Relaxed structures from a DFT study of Ge on Si's site next to interstitial Si in Si (Fd-3m)

They can include metastable forms, forms that only their symmetry keeps from distorting, and reference structures, such as a clean host or a free molecule. Many lattices were held, and may come from another functional. Learned potentials proposed many of the starting structures, and made any amorphous part.

A supercell with the defect (1 Ge and 216 Si atoms, charge +2), relaxed in r2SCAN:
217
Lattice="16.3327 0 0 0 0 16.3327 0 -16.3327 0" pbc="T T T"
Si 0.681 -15.654 0.682
Si 6.123 -15.654 0.683
Si 11.572 -15.654 0.681
Si 3.402 -12.934 0.683
Si 8.847 -12.932 0.682
Si 14.294 -12.934 0.681
Si 0.681 -10.212 0.682
Si 6.123 -10.212 0.683
Si 11.572 -10.211 0.681
Si 3.402 -7.489 0.682
Si 8.848 -7.488 0.682
Si 14.294 -7.488 0.681
Si 0.682 -4.764 0.682
Si 6.124 -4.764 0.681
Si 11.572 -4.764 0.682
Si 3.402 -2.042 0.681
Si 8.848 -2.042 0.682
Si 14.294 -2.041 0.682
Si 4.764 -14.294 2.042
Si 10.211 -14.295 2.036
Si 15.655 -14.293 2.041
Si 2.042 -11.572 2.042
Si 7.484 -11.574 2.04
Si 12.934 -11.572 2.039
Si 4.762 -8.851 2.041
Si 10.211 -8.849 2.037
Si 15.658 -8.847 2.038
Si 2.039 -6.126 2.038
Si 7.487 -6.126 2.037
Si 12.935 -6.123 2.039
Si 4.764 -3.402 2.039
Si 10.213 -3.4 2.039
Si 15.657 -3.402 2.039
Si 2.043 -0.681 2.042
Si 7.488 -0.678 2.039
Si 12.934 -0.68 2.04
Si 3.402 -15.653 3.402
Si 8.848 -15.65 3.398
Si 14.294 -15.655 3.402
Si 0.683 -12.934 3.402
Si 6.125 -12.934 3.401
Si 11.577 -12.943 3.392
Si 3.401 -10.211 3.402
Si 8.853 -10.216 3.392
Si 14.304 -10.215 3.393
Si 0.682 -7.488 3.402
Si 6.123 -7.484 3.395
Si 11.574 -7.492 3.394
Si 3.391 -4.759 3.391
Si 8.845 -4.762 3.393
Si 14.299 -4.765 3.397
Si 0.681 -2.041 3.402
Si 6.12 -2.034 3.394
Si 11.572 -2.04 3.399
Si 10.203 -11.594 4.742
Si 7.469 -8.871 4.742
Si 12.953 -8.841 4.744
Si 4.741 -6.133 4.74
Si 10.227 -6.108 4.745
Si 7.498 -3.384 4.743
Si 12.948 -3.394 4.749
Si 2.042 -14.294 4.763
Si 7.485 -14.295 4.76
Si 12.935 -14.294 4.761
Si 4.757 -11.579 4.756
Si 15.658 -11.572 4.762
Si 2.041 -8.851 4.761
Si 15.657 -6.123 4.761
Si 2.04 -3.402 4.762
Si 4.764 -0.679 4.763
Si 10.215 -0.672 4.754
Si 15.656 -0.68 4.762
Si 0.683 -15.654 6.124
Si 6.124 -15.653 6.124
Si 11.573 -15.652 6.123
Si 3.401 -12.934 6.125
Si 8.852 -12.942 6.121
Si 14.305 -12.943 6.119
Si 11.637 -10.28 6.059
Si 0.683 -10.211 6.124
Si 6.117 -10.221 6.116
Si 3.395 -7.485 6.123
Si 8.849 -7.496 6.07
Si 14.302 -7.492 6.122
Si 0.682 -4.764 6.124
Si 11.59 -4.756 6.106
Si 6.054 -4.7 6.057
Si 3.394 -2.033 6.12
Si 8.845 -2.022 6.112
Si 14.297 -2.04 6.124
Si 10.267 -8.912 7.429
Si 7.41 -6.093 7.411
Si 10.26 -3.354 7.437
Si 4.761 -14.295 7.484
Si 10.211 -14.296 7.485
Si 15.661 -14.295 7.486
Si 2.04 -11.574 7.483
Si 7.47 -11.591 7.468
Si 12.955 -11.594 7.493
Si 4.743 -8.871 7.468
Si 15.659 -8.849 7.486
Si 2.038 -6.126 7.486
Si 12.951 -6.108 7.469
Si 4.743 -3.383 7.495
Si 15.657 -3.4 7.483
Si 2.04 -0.678 7.486
Si 7.487 -0.675 7.486
Si 12.943 -0.672 7.481
Si 3.399 -15.651 8.849
Si 8.848 -15.652 8.848
Si 14.298 -15.65 8.849
Si 0.682 -12.933 8.849
Si 11.575 -12.942 8.844
Si 8.848 -10.264 8.848
Si 14.305 -10.217 8.844
Si 0.682 -7.488 8.848
Si 6.07 -7.496 8.849
Si 8.849 -7.479 8.849
Si 11.626 -7.496 8.847
Si 3.394 -4.762 8.845
Ge 8.849 -4.681 8.848
Si 0.682 -2.042 8.848
Si 6.113 -2.023 8.845
Si 6.122 -12.943 8.853
Si 3.392 -10.216 8.853
Si 14.304 -4.762 8.852
Si 11.585 -2.022 8.851
Si 2.037 -14.295 10.209
Si 7.486 -14.297 10.211
Si 12.936 -14.295 10.211
Si 4.743 -11.594 10.202
Si 10.228 -11.591 10.226
Si 15.657 -11.575 10.212
Si 12.955 -8.872 10.227
Si 2.037 -8.85 10.21
Si 4.746 -6.108 10.226
Si 15.659 -6.126 10.21
Si 2.04 -3.401 10.212
Si 12.954 -3.384 10.199
Si 4.755 -0.673 10.214
Si 10.21 -0.675 10.209
Si 15.658 -0.678 10.208
Si 7.426 -8.916 10.27
Si 10.286 -6.092 10.287
Si 7.439 -3.355 10.258
Si 0.681 -15.654 11.573
Si 6.123 -15.653 11.573
Si 11.572 -15.653 11.572
Si 3.391 -12.944 11.578
Si 8.844 -12.943 11.575
Si 14.295 -12.935 11.571
Si 6.058 -10.279 11.639
Si 0.68 -10.212 11.573
Si 11.58 -10.222 11.58
Si 3.394 -7.492 11.574
Si 8.847 -7.496 11.627
Si 14.302 -7.484 11.574
Si 0.682 -4.764 11.572
Si 6.107 -4.757 11.589
Si 11.64 -4.7 11.642
Si 3.4 -2.041 11.572
Si 8.852 -2.022 11.584
Si 14.302 -2.033 11.576
Si 4.762 -14.295 12.934
Si 10.213 -14.295 12.935
Si 15.654 -14.294 12.933
Si 2.039 -11.572 12.934
Si 12.94 -11.58 12.939
Si 15.656 -8.851 12.935
Si 2.04 -6.123 12.934
Si 4.751 -3.396 12.946
Si 15.657 -3.402 12.933
Si 2.041 -0.681 12.933
Si 7.483 -0.673 12.941
Si 12.933 -0.679 12.932
Si 7.495 -11.594 12.955
Si 10.228 -8.872 12.953
Si 4.743 -8.841 12.955
Si 7.471 -6.108 12.951
Si 12.957 -6.134 12.956
Si 10.201 -3.383 12.954
Si 3.401 -15.655 14.295
Si 8.847 -15.651 14.298
Si 14.294 -15.653 14.294
Si 0.68 -12.934 14.295
Si 6.118 -12.944 14.306
Si 11.571 -12.934 14.295
Si 3.391 -10.217 14.305
Si 8.843 -10.217 14.306
Si 14.294 -10.211 14.295
Si 0.682 -7.489 14.294
Si 6.122 -7.493 14.303
Si 11.574 -7.485 14.302
Si 3.398 -4.765 14.298
Si 8.852 -4.762 14.303
Si 14.306 -4.759 14.305
Si 0.682 -2.042 14.294
Si 6.124 -2.041 14.296
Si 11.577 -2.033 14.303
Si 2.042 -14.293 15.654
Si 7.488 -14.295 15.66
Si 12.934 -14.294 15.654
Si 4.763 -11.572 15.657
Si 10.213 -11.574 15.656
Si 15.655 -11.572 15.654
Si 12.935 -8.851 15.655
Si 2.039 -8.848 15.658
Si 7.486 -8.85 15.659
Si 4.762 -6.123 15.656
Si 10.21 -6.126 15.658
Si 15.659 -6.126 15.658
Si 2.041 -3.402 15.656
Si 7.484 -3.401 15.656
Si 12.934 -3.402 15.656
Si 4.763 -0.681 15.655
Si 10.21 -0.678 15.657
Si 15.654 -0.681 15.653
